Relaxed point defects in Na8Zr18N27 (P-3m1)

Each is one defect in a periodic cell, named by the atoms that it adds and removes. Nearby atoms may have rearranged, and its site needn't be the most stable one. Unless it was free, the lattice is the bulk crystal's, which may come from another functional.

One interstitial H atom (HN27Na8Zr18), relaxed in r2SCAN with the lattice free:
54
Lattice="0 0.0342 -8.3508 -4.9262 -8.5145 0.0346 -4.9262 8.5145 -0.0346" pbc="T T T"
Na -4.924 -2.803 -8.334
Na -6.643 0.033 -8.347
Na -3.205 0.033 -8.347
H -4.924 -7.221 -7.456
N -4.924 -6.611 -6.631
N -6.556 -3.783 -6.569
N -3.293 -3.783 -6.569
N -4.924 -0.946 -6.575
N -6.572 1.889 -6.594
N -3.276 1.889 -6.594
N -4.924 4.748 -6.614
N -8.183 -0.936 -6.528
N -1.665 -0.936 -6.528
Zr -4.924 -4.695 -5.568
Zr -6.56 -1.893 -5.59
Zr -3.288 -1.893 -5.59
Zr -8.148 0.914 -5.563
Zr -1.7 0.914 -5.563
Zr -4.924 0.955 -5.631
Zr -6.565 3.801 -5.631
Zr -3.284 3.801 -5.631
Zr -4.924 6.649 -5.642
N -6.552 -5.67 -4.174
N -3.297 -5.67 -4.174
N -4.924 -2.848 -4.175
N -6.566 0.022 -4.186
N -3.282 0.022 -4.186
N -4.924 2.856 -4.21
N -6.571 5.672 -4.2
N -3.278 5.672 -4.2
N -4.924 8.528 -4.201
Zr -6.562 1.907 -2.754
Zr -3.287 1.907 -2.754
Zr -4.924 4.738 -2.788
Zr -4.924 -6.621 -2.688
Zr -6.573 -3.773 -2.717
Zr -3.275 -3.773 -2.717
Zr -8.227 -0.929 -2.702
Zr -4.924 -0.928 -2.725
Zr -1.622 -0.929 -2.702
N -6.565 -1.872 -1.758
N -3.283 -1.872 -1.758
N -8.182 0.981 -1.798
N -4.924 0.959 -1.777
N -1.666 0.981 -1.798
N -6.568 3.8 -1.787
N -3.28 3.8 -1.787
N -4.924 6.61 -1.831
N -4.924 -4.713 -1.74
Na -8.178 2.848 -0.028
Na -4.924 2.837 -0.022
Na -1.67 2.848 -0.028
Na -6.516 5.75 -0.024
Na -3.332 5.75 -0.024
